Relaxed point defects in CuGaTeSe (I212121)

Each is one defect in a periodic cell, named by the atoms that it adds and removes. Nearby atoms may have rearranged, and its site needn't be the most stable one. Unless it was free, the lattice is the bulk crystal's, which may come from another functional.

Co in place of one Ga atom (CoCu12Ga11Se12Te12, atomic moments summing to 3.6 μB), loosely relaxed in r2SCAN+rVV10:
48
Lattice="-2.8944 -8.724 -5.7419 2.8944 -8.724 5.7419 -11.5778 0 0" pbc="T T T"
Cu -8.684 -7.27 -4.47
Ga -11.589 -10.197 -4.379
Ga -5.792 -10.153 -4.375
Cu -2.871 -7.254 -4.445
Te -7.326 -11.631 -2.871
Te -1.561 -11.65 -2.859
Te -10.04 -8.733 -2.89
Te -4.241 -8.707 -2.858
Te -7.335 -5.812 -2.888
Te -1.538 -5.805 -2.843
Ga -11.568 -13.095 -1.371
Ga -5.755 -13.113 -1.39
Cu -8.69 -10.173 -1.294
Cu -2.876 -10.153 -1.259
Ga -11.587 -7.305 -1.341
Ga -5.772 -7.212 -1.348
Cu -8.682 -4.362 -1.284
Cu -2.943 -4.373 -1.251
Se -7.24 -14.54 -0.007
Se -1.44 -14.537 0.002
Se -10.117 -11.65 -0.002
Se -4.349 -11.64 -0.006
Se -7.226 -8.717 -0.015
Se -1.442 -8.711 0.026
Se -4.314 -5.865 0.043
Se -10.122 -5.83 -0.009
Se -7.233 -2.913 0.003
Se -1.454 -2.909 0.012
Se -10.131 -0.014 0.004
Cu -5.773 -10.152 1.302
Cu 0.006 -10.192 1.275
Ga -8.674 -7.279 1.348
Co -2.888 -7.305 1.302
Cu -5.757 -4.357 1.259
Cu -0.006 -4.399 1.301
Ga -8.661 -13.082 1.37
Ga -2.893 -13.077 1.357
Te -4.395 -8.679 2.837
Te -1.409 -5.877 2.828
Te -7.124 -11.614 2.877
Te -1.365 -11.628 2.879
Te 1.354 -8.723 2.87
Te -7.13 -5.819 2.853
Ga -8.693 -10.183 4.385
Ga -2.938 -10.149 4.363
Cu -0.007 -7.235 4.447
Cu -5.794 -7.285 4.452
Se -1.447 -8.721 5.727

Co in place of one Ga atom (CoCu12Ga11Se12Te12, charge +2), loosely relaxed in r2SCAN+rVV10:
48
Lattice="-2.8944 -8.724 -5.7419 2.8944 -8.724 5.7419 -11.5778 0 0" pbc="T T T"
Se -7.23 -8.714 -5.733
Cu -8.697 -7.274 -4.458
Cu -2.873 -7.248 -4.477
Ga -11.596 -10.196 -4.377
Ga -5.783 -10.152 -4.349
Te -7.321 -11.648 -2.871
Te -10.053 -8.738 -2.872
Te -4.211 -8.704 -2.864
Te -7.331 -5.838 -2.854
Te -1.543 -5.795 -2.858
Te -1.59 -11.662 -2.846
Ga -11.581 -13.095 -1.355
Ga -5.785 -13.134 -1.37
Cu -8.688 -10.184 -1.304
Ga -11.597 -7.289 -1.339
Ga -5.745 -7.234 -1.325
Cu -8.691 -4.367 -1.281
Cu -2.877 -10.15 -1.245
Cu -2.937 -4.406 -1.231
Se -7.257 -14.565 -0.007
Se -1.472 -14.545 -0.016
Se -4.34 -11.651 -0.004
Se -10.133 -11.634 -0.016
Se -7.223 -8.727 -0.023
Se -10.142 -5.822 -0.001
Se -7.242 -2.908 -0.01
Se -1.463 -2.931 0.032
Se -1.463 -8.726 0.07
Se -4.255 -5.878 0.129
Co -2.889 -7.349 1.238
Cu -0.001 -10.201 1.298
Cu -5.754 -10.131 1.29
Ga -8.674 -7.281 1.339
Cu -5.763 -4.356 1.255
Cu -0.042 -4.441 1.333
Ga -8.659 -13.057 1.362
Ga -2.906 -13.094 1.378
Te -1.504 -5.984 2.735
Te -4.339 -8.619 2.763
Te -7.127 -5.816 2.839
Te -7.104 -11.599 2.878
Te -1.355 -11.645 2.906
Te 1.35 -8.727 2.86
Ga -8.699 -10.192 4.396
Ga -2.915 -10.128 4.393
Cu -5.793 -7.307 4.415
Cu -0.028 -7.249 4.419
Se -7.223 -8.731 5.73

Co in place of one Ga atom (CoCu12Ga11Se12Te12, charge -2, atomic moments summing to 1.9 μB), loosely relaxed in r2SCAN+rVV10:
48
Lattice="-2.8944 -8.724 -5.7419 2.8944 -8.724 5.7419 -11.5778 0 0" pbc="T T T"
Se -13.029 -8.727 -5.738
Cu -8.663 -7.287 -4.49
Ga -11.595 -10.187 -4.371
Ga -5.797 -10.165 -4.37
Cu -2.888 -7.257 -4.437
Te -7.309 -11.633 -2.853
Te -1.558 -11.639 -2.856
Te -10.028 -8.733 -2.89
Te -7.336 -5.816 -2.898
Te -4.26 -8.707 -2.84
Te -1.527 -5.822 -2.83
Ga -11.584 -13.093 -1.354
Ga -5.689 -13.133 -1.418
Cu -8.674 -10.17 -1.288
Ga -11.602 -7.367 -1.316
Ga -5.766 -7.18 -1.323
Cu -8.705 -4.377 -1.289
Cu -2.938 -4.365 -1.255
Cu -2.862 -10.14 -1.246
Se -7.218 -14.548 -0.022
Se -1.457 -14.536 0.009
Se -10.084 -11.686 0
Se -4.345 -11.624 0.009
Se -7.23 -8.702 -0.004
Se -10.137 -5.848 -0.001
Se -7.277 -2.9 0
Se -1.44 -2.912 0.021
Se -1.405 -8.759 0.068
Se -4.381 -5.78 0.06
Co -2.904 -7.263 1.151
Cu 0.066 -10.217 1.273
Cu -5.756 -10.125 1.337
Cu -0.016 -4.407 1.342
Cu -5.826 -4.311 1.288
Ga -8.643 -13.139 1.373
Ga -2.89 -13.055 1.365
Ga -8.682 -7.275 1.365
Te -4.345 -8.627 2.785
Te -1.443 -5.916 2.78
Te -7.137 -11.62 2.865
Te -1.355 -11.617 2.879
Te 1.356 -8.726 2.889
Te -7.146 -5.817 2.882
Ga -2.987 -10.135 4.321
Ga -8.686 -10.185 4.393
Cu -5.76 -7.311 4.424
Cu -0.036 -7.212 4.426
Se -1.436 -8.753 5.711

Co in place of one Ga atom (CoCu12Ga11Se12Te12, charge -4, atomic moments summing to 3.2 μB), loosely relaxed in r2SCAN+rVV10:
48
Lattice="-2.8944 -8.724 -5.7419 2.8944 -8.724 5.7419 -11.5778 0 0" pbc="T T T"
Cu -8.667 -7.3 -4.48
Ga -5.831 -10.249 -4.377
Ga -11.62 -10.084 -4.429
Cu -2.895 -7.249 -4.379
Te -1.532 -11.612 -2.995
Te -4.272 -8.766 -2.858
Te -10.015 -8.743 -2.867
Te -7.371 -5.831 -2.851
Te -7.338 -11.67 -2.833
Te -1.504 -5.768 -2.848
Ga -5.658 -13.127 -1.426
Cu -2.787 -10.165 -1.299
Cu -8.593 -10.124 -1.279
Ga -11.594 -7.331 -1.342
Ga -5.764 -7.223 -1.344
Cu -8.718 -4.36 -1.266
Cu -3.06 -4.419 -1.316
Ga -11.685 -13.04 -1.176
Se -9.953 -17.169 0.018
Se -7.154 -14.51 -0.017
Se -9.948 -11.581 0.049
Se -4.283 -11.635 -0.029
Se -1.372 -8.761 0.033
Se -7.193 -8.693 0.015
Se -10.165 -5.826 0.005
Se -4.422 -5.818 0.045
Se -1.632 -3.049 0.026
Se -7.285 -2.872 -0.001
Se -4.386 -0.104 -0.016
Se -1.623 -14.735 0.073
Co -2.891 -7.275 1.108
Ga -2.925 -13.145 1.349
Cu -5.726 -10.162 1.31
Cu 0.107 -10.191 1.291
Cu -0.095 -4.401 1.332
Cu -5.864 -4.33 1.28
Ga -8.57 -13.056 1.382
Ga -8.693 -7.265 1.382
Te -4.327 -8.629 2.743
Te -1.385 -11.634 2.8
Te -1.445 -5.952 2.786
Te -7.105 -11.584 2.889
Te 1.435 -8.763 2.92
Te -7.223 -5.754 2.886
Ga -3.007 -10.168 4.287
Cu -5.655 -7.164 4.312
Cu -0.1 -7.35 4.391
Ga -8.616 -10.164 4.64

Co in place of one Ga atom (CoCu12Ga11Se12Te12, charge -3, atomic moments summing to 1.2 μB), loosely relaxed in r2SCAN+rVV10:
48
Lattice="-2.8944 -8.724 -5.7419 2.8944 -8.724 5.7419 -11.5778 0 0" pbc="T T T"
Cu -8.663 -7.274 -4.476
Ga -11.599 -10.174 -4.391
Ga -5.818 -10.182 -4.386
Cu -2.901 -7.256 -4.425
Te -1.54 -11.644 -2.866
Te -10.025 -8.729 -2.886
Te -4.274 -8.716 -2.853
Te -7.314 -5.825 -2.881
Te -7.308 -11.664 -2.836
Te -1.53 -5.828 -2.826
Ga -5.668 -13.137 -1.396
Ga -11.569 -13.102 -1.337
Cu -8.658 -10.173 -1.293
Cu -2.855 -10.139 -1.273
Ga -11.608 -7.363 -1.305
Ga -5.74 -7.184 -1.283
Cu -8.699 -4.371 -1.311
Cu -2.934 -4.367 -1.26
Se -10.128 -17.411 0.006
Se -7.211 -14.557 -0.03
Se -1.451 -14.551 0.012
Se -10.082 -11.664 0.003
Se -4.358 -11.572 -0.001
Se -7.233 -8.719 -0.001
Se -10.164 -5.814 -0.013
Se -7.276 -2.908 -0.001
Se -1.447 -2.927 0.022
Se -1.403 -8.778 0.062
Se -4.362 -5.754 0.077
Co -2.872 -7.249 1.142
Ga -2.918 -13.055 1.326
Cu 0.053 -10.218 1.289
Ga -8.711 -7.279 1.33
Cu -5.836 -4.317 1.297
Ga -8.657 -13.148 1.353
Cu -5.762 -10.098 1.355
Cu -0.044 -4.403 1.357
Te -7.146 -11.629 2.843
Te -4.315 -8.598 2.781
Te -1.448 -5.944 2.797
Te -1.367 -11.632 2.873
Te 1.362 -8.736 2.899
Te -7.158 -5.834 2.867
Ga -2.98 -10.143 4.326
Ga -8.668 -10.191 4.419
Cu -5.748 -7.307 4.412
Cu -0.018 -7.227 4.434
Se -1.456 -8.738 5.712

Co in place of one Ga atom (CoCu12Ga11Se12Te12, charge -1, atomic moments summing to 2.7 μB), loosely relaxed in r2SCAN+rVV10:
48
Lattice="-2.8944 -8.724 -5.7419 2.8944 -8.724 5.7419 -11.5778 0 0" pbc="T T T"
Cu -8.677 -7.27 -4.477
Ga -11.582 -10.191 -4.375
Ga -5.797 -10.165 -4.375
Cu -2.881 -7.255 -4.444
Te -7.317 -11.632 -2.862
Te -1.555 -11.642 -2.87
Te -10.032 -8.73 -2.886
Te -4.254 -8.714 -2.864
Te -7.33 -5.814 -2.885
Te -1.534 -5.805 -2.846
Ga -11.576 -13.087 -1.364
Ga -5.739 -13.116 -1.39
Cu -8.684 -10.175 -1.287
Cu -2.874 -10.153 -1.272
Ga -11.598 -7.327 -1.348
Ga -5.762 -7.212 -1.343
Cu -8.693 -4.367 -1.283
Cu -2.938 -4.365 -1.258
Se -7.237 -14.536 -0.011
Se -1.444 -14.531 0.003
Se -10.12 -11.651 0.004
Se -4.342 -11.634 -0.002
Se -7.229 -8.707 -0.013
Se -1.44 -8.723 0.023
Se -4.318 -5.851 0.042
Se -10.134 -5.845 -0.011
Se -7.24 -2.91 0.002
Se -1.449 -2.905 0.013
Se -10.128 -0.011 0.005
Cu -5.776 -10.153 1.307
Cu 0.011 -10.186 1.281
Co -2.888 -7.299 1.293
Cu -5.769 -4.354 1.265
Cu -0.004 -4.393 1.305
Ga -8.667 -13.099 1.371
Ga -2.893 -13.07 1.361
Ga -8.677 -7.275 1.358
Te -4.395 -8.689 2.832
Te -1.401 -5.866 2.819
Te -7.137 -11.622 2.873
Te -1.365 -11.626 2.881
Te 1.358 -8.722 2.876
Te -7.137 -5.813 2.866
Ga -8.69 -10.182 4.388
Ga -2.943 -10.149 4.359
Cu -5.783 -7.293 4.44
Cu -0.01 -7.228 4.439
Se -1.441 -8.733 5.726

Co in place of one Ga atom (CoCu12Ga11Se12Te12, charge +1, atomic moments summing to 2.7 μB), loosely relaxed in r2SCAN+rVV10:
48
Lattice="-2.8944 -8.724 -5.7419 2.8944 -8.724 5.7419 -11.5778 0 0" pbc="T T T"
Cu -8.692 -7.272 -4.46
Ga -11.593 -10.192 -4.379
Ga -5.781 -10.146 -4.375
Cu -2.855 -7.251 -4.448
Te -1.568 -11.661 -2.859
Te -7.327 -11.626 -2.878
Te -10.044 -8.736 -2.881
Te -4.226 -8.704 -2.864
Te -7.342 -5.821 -2.872
Te -1.539 -5.794 -2.842
Ga -11.564 -13.099 -1.367
Ga -5.762 -13.1 -1.39
Cu -8.692 -10.178 -1.295
Cu -2.874 -10.162 -1.264
Ga -11.604 -7.305 -1.341
Ga -5.765 -7.217 -1.346
Cu -8.688 -4.363 -1.273
Cu -2.942 -4.37 -1.245
Se -4.345 -17.435 -0.006
Se -7.235 -14.543 -0.009
Se -1.442 -14.544 0.001
Se -10.119 -11.646 -0.001
Se -4.347 -11.641 -0.007
Se -7.22 -8.728 -0.018
Se -1.469 -8.72 0.038
Se -10.133 -5.837 -0.009
Se -7.238 -2.909 0.002
Se -1.447 -2.912 0.014
Se -4.304 -5.867 0.053
Cu -5.752 -4.353 1.248
Cu -5.758 -10.15 1.304
Cu -0.004 -10.194 1.272
Ga -8.671 -7.286 1.341
Co -2.893 -7.305 1.3
Cu -0.007 -4.408 1.298
Ga -8.653 -13.072 1.364
Ga -2.899 -13.085 1.363
Te -4.389 -8.667 2.837
Te -1.422 -5.889 2.822
Te -7.123 -5.818 2.834
Te -7.109 -11.609 2.879
Te -1.365 -11.632 2.88
Te 1.347 -8.721 2.864
Ga -8.691 -10.171 4.377
Ga -2.929 -10.146 4.372
Cu -5.795 -7.275 4.447
Cu -0.014 -7.236 4.448
Se -7.225 -8.729 5.735
